Relaxed structures from a DFT study of these cases:
- bis(ethylcyclopentadienyl)ruthenium adsorbed on a full inhibitor layer of acetylacetone (enol) (bound by Hacac + OH* → C5H7O2* + H2O; 2.0 per nm²) on amorphous TiO2 with 4.1 OH per nm²
- the reaction O-H* + Ru(EtCp)2 → O-Ru(EtCp)* + EtCpH (Ru(EtCp)2 = bis(ethylcyclopentadienyl)ruthenium) at a full inhibitor layer of acetylacetone (enol) (bound by Hacac + OH* → C5H7O2* + H2O; 2.0 per nm²) on amorphous TiO2 with 4.1 OH per nm²
- bis(ethylcyclopentadienyl)ruthenium adsorbed on a full inhibitor layer of acetylacetone (enol) (bound by Hacac + OH* → C5H7O2* + H2O; 2.0 per nm²), less one molecule per cell, on amorphous TiO2 with 4.1 OH per nm²
- the reaction O-H* + Ru(EtCp)2 → O-Ru(EtCp)* + EtCpH (Ru(EtCp)2 = bis(ethylcyclopentadienyl)ruthenium) at a full inhibitor layer of acetylacetone (enol) (bound by Hacac + OH* → C5H7O2* + H2O; 2.0 per nm²), less one molecule per cell, on amorphous TiO2 with 4.1 OH per nm²

They can include metastable forms and reference structures, such as a clean host or a free molecule. Learned potentials proposed many of the starting structures, and made any amorphous part.

A slab (C10H18O77Ti36), relaxed in r2SCAN+rVV10 with the first 47 atoms held:
141
Lattice="13 0 0 -6.5 11.2583 0 0 0 27.5" pbc="T T F"
O 7.145 3.862 6
O -3.152 5.491 6.403
O 4.19 3.112 6.476
O 3.922 0.177 6.751
Ti 8.773 4.061 6.781
O -2.293 8.465 6.923
O 9.6 2.466 7.042
Ti 5.65 3.967 7.069
Ti -2.344 6.75 7.476
Ti 3.905 1.723 7.724
O 5.365 5.664 7.66
Ti -2.189 10.043 7.885
O -0.652 6.258 7.987
Ti 9.406 1.253 8.396
O 8.118 4.448 8.43
O 4.618 8.38 8.356
O 4.009 11.092 8.418
O 5.609 2.754 8.466
O 7.615 0.843 8.588
O 2.293 1.978 8.579
O -0.467 9.516 8.633
O -3.709 9.711 8.83
Ti 5.281 6.845 9.042
O 4.681 0.531 9.054
O -3.212 6.684 9.059
O 7.301 7.459 9.077
O 1.489 4.777 9.332
O 6.505 10.214 9.357
Ti 4.756 9.804 9.48
Ti 6.247 1.338 9.596
Ti 8.244 5.801 9.605
Ti 0.101 5.889 9.558
Ti -5.105 9.102 9.731
O 9.809 2.031 9.945
O 3.756 6.204 9.909
Ti 1.299 1.832 10.098
Ti 0.307 9.35 10.187
O 2.165 9.78 10.227
O -0.526 1.768 10.281
O 6.402 5.481 10.282
O 0.693 7.411 10.531
Ti 2.87 4.807 10.566
O -1.097 5.112 10.661
O 4.293 3.589 10.766
O 5.373 8.192 10.752
O -0.17 11.157 10.923
O 1.778 0.325 10.963
O 6.778 2.567 11.093
Ti 10.989 1.433 11.197
O 8.901 5.032 11.154
O -1.406 8.992 11.243
O 1.803 3.085 11.344
O 4.379 10.743 11.259
Ti 5.802 4.261 11.444
O -4.399 8.783 11.44
Ti -2.453 4.956 11.835
Ti 2.679 10.111 11.945
O 1.943 5.523 12.1
O 8.777 0.711 12.175
O 10.704 3.061 12.16
O 4.657 5.588 12.312
Ti 1.505 7.303 12.305
O 3.115 8.14 12.335
Ti -2.831 8.587 12.33
Ti 5.08 7.508 12.371
O 0.928 9.34 12.401
O -2.462 6.769 12.515
Ti -0.747 10.385 12.636
Ti 2.161 0.099 12.741
Ti 7.459 1.814 12.677
O -2.693 10.615 12.751
O 6.793 6.986 12.991
O 11.933 1.2 13.109
Ti 1.879 3.411 13.214
O 6.283 3.935 13.348
O 5.514 9.066 13.335
O 6.266 0.709 13.485
O 2.205 1.67 13.59
O -5.544 10.384 13.7
O -2.192 4.774 13.793
Ti -1.453 3.025 13.889
O 0.534 6.88 13.914
O -1.174 9.032 13.876
Ti 5.449 10.824 13.933
O 0.273 3.672 13.98
H 0.302 5.943 14.029
Ti 7.289 8.374 14.017
O 3.516 10.492 14.02
O 8.348 2.638 14.114
O -3.81 8.176 14.061
O 3.233 4.087 14.23
Ti 4.752 5.041 14.153
Ti -2.948 6.461 14.415
O 4.43 6.839 14.46
H 7.118 0.372 14.927
Ti 7.428 4.211 15.046
O 8.529 5.605 15.007
O 1.369 9.014 15.185
Ti -0.339 8.222 15.314
O 10.761 2.447 15.387
O 7.867 0.375 15.559
O -1.698 6.92 15.565
O 6.574 8.118 15.644
Ti 2.712 10.074 15.611
O 5.86 4.883 15.661
O 5.737 11.046 15.719
Ti 9.027 1.916 15.78
H 6.13 10.268 16.148
Ti 4.889 7.426 16.174
O 3.905 8.884 16.446
O -0.957 9.713 16.448
O 8.081 3.215 16.531
H 2.418 3.519 16.655
O 3.46 6.059 16.708
O 9.81 0.387 16.82
H 10.785 0.382 16.82
H 5.388 0.92 16.924
O 0.408 7.516 17.112
H 1.361 4.775 17.273
C -0.341 10.258 17.43
C 2.262 4.202 17.496
C 3.436 5.122 17.566
C 5.691 0.368 17.814
O 5.65 6.871 17.898
C 0.895 8.229 18.036
C 0.658 9.614 18.156
H 6.463 0.919 18.349
H 2.135 3.617 18.406
H 4.814 0.273 18.461
C 4.452 4.938 18.514
C 5.517 5.821 18.627
H 2.795 7.634 18.736
H 1.115 10.143 18.981
H 7.507 5.303 19.07
H 1.497 6.502 19.139
C 1.754 7.557 19.063
H 4.394 4.098 19.191
C 6.608 5.596 19.621
H 1.67 8.039 20.036
H 6.838 6.527 20.14
H 6.36 4.815 20.336

A slab (C24H36O77RuTi36), relaxed in r2SCAN+rVV10 with the first 47 atoms held:
174
Lattice="13 0 0 -6.5 11.2583 0 0 0 30" pbc="T T F"
O 7.145 3.862 6
O -3.152 5.491 6.403
O 4.19 3.112 6.476
O 3.922 0.177 6.751
Ti 8.773 4.061 6.781
O -2.293 8.465 6.923
O 9.6 2.466 7.042
Ti 5.65 3.967 7.07
Ti -2.344 6.75 7.475
Ti 3.905 1.723 7.724
O 5.365 5.664 7.66
Ti -2.189 10.043 7.885
O -0.652 6.258 7.987
Ti 9.406 1.253 8.396
O 8.118 4.448 8.43
O 4.618 8.38 8.356
O 4.009 11.092 8.418
O 5.609 2.754 8.466
O 7.615 0.843 8.588
O 2.293 1.978 8.579
O -0.467 9.516 8.633
O -3.709 9.711 8.83
Ti 5.281 6.845 9.042
O 4.681 0.531 9.054
O -3.212 6.684 9.059
O 7.301 7.459 9.077
O 1.489 4.777 9.332
O 6.505 10.214 9.357
Ti 4.756 9.804 9.48
Ti 6.247 1.338 9.596
Ti 8.244 5.801 9.605
Ti 0.101 5.889 9.558
Ti -5.105 9.102 9.731
O 9.809 2.031 9.945
O 3.756 6.204 9.909
Ti 1.299 1.832 10.098
Ti 0.307 9.35 10.187
O 2.165 9.78 10.227
O -0.526 1.768 10.281
O 6.402 5.481 10.282
O 0.693 7.411 10.531
Ti 2.87 4.807 10.566
O -1.097 5.112 10.661
O 4.293 3.589 10.766
O 5.373 8.192 10.752
O -0.17 11.157 10.923
O 1.778 0.325 10.963
O 6.78 2.567 11.092
Ti 10.99 1.432 11.197
O 8.883 5.03 11.154
O -1.406 9.001 11.246
O 1.804 3.083 11.346
O 4.394 10.732 11.28
Ti 5.806 4.259 11.444
O -4.394 8.793 11.438
Ti -2.464 4.958 11.82
Ti 2.673 10.122 11.947
O 10.68 3.067 12.138
O 1.94 5.52 12.104
O 8.775 0.719 12.166
O 4.658 5.569 12.324
Ti 1.509 7.302 12.308
O 3.114 8.13 12.336
Ti -2.835 8.591 12.336
Ti 5.083 7.487 12.367
O 0.937 9.348 12.42
O -2.48 6.775 12.499
Ti -0.746 10.395 12.626
Ti 2.153 0.088 12.737
Ti 7.466 1.833 12.688
O -2.694 10.615 12.774
O 6.807 6.968 12.976
O 11.924 1.226 13.073
Ti 1.873 3.405 13.216
O 6.295 3.92 13.349
O 5.486 8.996 13.396
O 6.263 0.722 13.471
O 2.175 1.656 13.593
O -5.575 10.365 13.663
O -2.201 4.776 13.762
Ti -1.453 3.024 13.858
O -1.154 9.019 13.859
Ti 5.452 10.815 13.869
O 0.271 3.683 13.983
O 0.568 6.91 13.952
Ti 7.266 8.341 14.035
O 3.488 10.49 14.001
O 8.349 2.625 14.141
H 0.323 5.975 14.06
O -3.817 8.176 14.072
O 3.229 4.062 14.242
Ti 4.758 5.005 14.169
Ti -2.964 6.446 14.397
O 4.429 6.794 14.482
H 7.109 0.411 14.903
O 8.529 5.586 15.024
Ti 7.437 4.183 15.066
Ti -0.381 8.238 15.325
O 10.758 2.497 15.366
O 1.276 9.062 15.384
O -1.692 6.858 15.536
O 7.839 0.399 15.555
Ti 2.719 10.112 15.609
O 5.695 11.073 15.608
O 5.845 4.815 15.688
O 6.609 7.979 15.666
Ti 9.054 1.891 15.827
H 11.421 0.057 16.18
Ti 4.888 7.444 16.17
O 3.901 8.905 16.403
O -1.484 9.526 16.378
O 8.105 3.217 16.556
O 3.407 6.111 16.712
O 9.874 0.372 16.755
H 2.366 3.593 16.764
H -4.217 9.502 16.854
H 11.99 1.584 17.056
H -3.377 11.022 17.117
H 1.244 4.872 17.188
O 0.121 7.58 17.273
H 6.221 1.39 17.445
H 10.522 3.839 17.381
C -2.198 9.265 17.409
C 2.125 4.33 17.538
C -3.493 10.009 17.503
H 0.86 10.269 17.456
C 3.282 5.274 17.649
O 5.548 6.975 17.989
C 12.081 1.569 18.135
C -0.624 7.604 18.292
H 0.08 1.978 18.37
C -1.822 8.338 18.378
C 1.197 10.575 18.437
C 6.344 1.543 18.519
H 1.917 3.812 18.474
C 10.707 3.776 18.455
H -3.897 10.023 18.515
H 5.83 10.565 18.473
H 6.691 2.571 18.641
H -1.361 4.344 18.605
C 4.18 5.198 18.728
C 11.875 0.232 18.801
H 4.239 1.989 18.784
C 11.002 2.363 18.836
H 9.398 5.441 18.823
C 5.26 6.064 18.841
Ru 9.614 0.437 18.864
C 7.359 0.573 19.03
H 8.649 3.865 19.077
H 2.415 8.828 19.103
H 4.667 0.312 19.153
C 5.002 1.348 19.23
C 9.569 4.437 19.213
H 0.552 6.067 19.21
H -2.436 8.23 19.261
C 2.018 9.812 19.305
H 4.021 4.456 19.497
C -0.157 6.84 19.501
H 7.189 5.744 19.65
C 6.187 5.98 20.015
H -0.998 6.402 20.041
C 11.377 0.462 20.097
C 10.796 1.78 20.103
H 0.35 7.531 20.183
C 8 0.584 20.307
H 5.079 1.595 20.293
H 9.778 4.518 20.284
H 6.246 6.954 20.504
C 2.202 10.604 20.484
H 5.875 5.224 20.734
H 10.303 2.241 20.946
H 4.908 11.04 20.933
H 7.928 1.381 21.033
H 2.75 10.309 21.366

A slab (C17H26O77RuTi36), relaxed in r2SCAN+rVV10 with the first 47 atoms held:
157
Lattice="13 0 0 -6.5 11.2583 0 0 0 30" pbc="T T F"
O 7.145 3.862 6
O -3.152 5.491 6.403
O 4.19 3.112 6.476
O 3.922 0.177 6.751
Ti 8.773 4.061 6.781
O -2.293 8.465 6.923
O 9.6 2.466 7.042
Ti 5.65 3.967 7.07
Ti -2.344 6.75 7.475
Ti 3.905 1.723 7.724
O 5.365 5.664 7.66
Ti -2.189 10.043 7.885
O -0.652 6.258 7.987
Ti 9.406 1.253 8.396
O 8.118 4.448 8.43
O 4.618 8.38 8.356
O 4.009 11.092 8.418
O 5.609 2.754 8.466
O 7.615 0.843 8.588
O 2.293 1.978 8.579
O -0.467 9.516 8.633
O -3.709 9.711 8.83
Ti 5.281 6.845 9.042
O 4.681 0.531 9.054
O -3.212 6.684 9.059
O 7.301 7.459 9.077
O 1.489 4.777 9.332
O 6.505 10.214 9.357
Ti 4.756 9.804 9.48
Ti 6.247 1.338 9.596
Ti 8.244 5.801 9.605
Ti 0.101 5.889 9.558
Ti -5.105 9.102 9.731
O 9.809 2.031 9.945
O 3.756 6.204 9.909
Ti 1.299 1.832 10.098
Ti 0.307 9.35 10.187
O 2.165 9.78 10.227
O -0.526 1.768 10.281
O 6.402 5.481 10.282
O 0.693 7.411 10.531
Ti 2.87 4.807 10.566
O -1.097 5.112 10.661
O 4.293 3.589 10.766
O 5.373 8.192 10.752
O -0.17 11.157 10.923
O 1.778 0.325 10.963
O 6.792 2.578 11.073
Ti 10.988 1.426 11.19
O 8.899 5.033 11.154
O 1.804 3.084 11.344
O -1.397 8.996 11.27
O 4.39 10.733 11.272
Ti 5.807 4.257 11.441
O -4.398 8.775 11.44
Ti -2.458 4.96 11.831
Ti 2.663 10.134 11.953
O 10.709 3.063 12.139
O 1.945 5.515 12.105
O 8.767 0.725 12.158
O 4.673 5.583 12.334
Ti 1.512 7.305 12.307
Ti -2.841 8.585 12.336
Ti 5.087 7.496 12.368
O 3.12 8.125 12.35
O 0.941 9.347 12.422
O -2.455 6.767 12.525
Ti -0.752 10.391 12.642
Ti 2.153 0.106 12.744
Ti 7.459 1.853 12.681
O -2.709 10.599 12.77
O 6.815 6.999 12.962
O 11.929 1.195 13.082
Ti 1.875 3.425 13.211
O 6.314 3.905 13.328
O 6.223 0.763 13.43
O 5.489 9.03 13.387
O 2.199 1.679 13.588
O -5.576 10.399 13.69
O -2.237 4.749 13.796
Ti -1.472 3.033 13.871
O 0.55 6.899 13.929
O -1.119 9.078 13.926
Ti 5.421 10.821 13.887
O 0.256 3.669 13.963
H 0.307 5.964 14.037
Ti 7.299 8.381 14.003
O 3.483 10.502 13.99
O 8.388 2.631 14.124
O -3.796 8.191 14.064
O 3.228 4.096 14.239
Ti 4.783 4.997 14.17
Ti -2.974 6.45 14.418
O 4.493 6.797 14.53
H 7.056 0.421 14.824
O 8.509 5.592 15.036
Ti 7.467 4.152 15.071
O 10.818 2.367 15.386
Ti -0.336 8.215 15.361
O 1.335 8.997 15.395
O 7.8 0.38 15.459
O -1.71 6.865 15.541
O 6.663 8.056 15.637
Ti 2.69 10.144 15.614
O 5.852 4.738 15.672
O 5.615 11.257 15.682
H 11.807 0.936 15.755
Ti 9.039 1.83 15.817
Ti 4.975 7.466 16.189
O 4.031 9.005 16.409
O -1.305 9.439 16.546
O 8.128 3.175 16.556
H 2.488 3.604 16.726
O 9.692 0.326 16.803
O 3.495 6.222 16.838
H 1.408 4.908 17.207
O 0.274 7.351 17.159
H -3.778 9.88 17.439
C 2.277 4.331 17.519
C 3.469 5.227 17.626
Ru 4.864 10.615 17.646
C -1.789 9.259 17.718
O 5.855 6.753 17.819
H -2.673 11.192 17.822
C -2.928 10.16 18.071
H 1.032 0.014 18.337
C -0.258 7.434 18.301
H 2.083 3.788 18.444
C 4.519 4.936 18.507
C 5.678 5.7 18.533
C -1.319 8.305 18.609
H 7.566 4.803 18.735
H 6.727 8.741 18.792
C 6.596 10.979 18.789
C 6.168 9.637 19.02
H -0.915 1.701 19.148
H 4.451 4.063 19.14
H 3.927 7.8 19.109
H -3.218 10.08 19.116
C 12.051 0.623 19.186
H -0.009 5.512 19.171
H 1.389 6.566 19.334
C 6.841 5.305 19.384
C 0.299 6.541 19.372
C 4.816 9.688 19.538
H -1.746 8.27 19.602
C 4.458 11.071 19.651
H 7.327 6.191 19.795
C 3.947 8.534 19.919
H 9.993 0.172 19.978
H 2.921 8.896 20.035
H 6.556 4.621 20.181
H -0.047 6.823 20.365
H 5.429 7.464 21.089
C 4.415 7.854 21.206
H 3.762 7.018 21.464
H 4.424 8.556 22.042
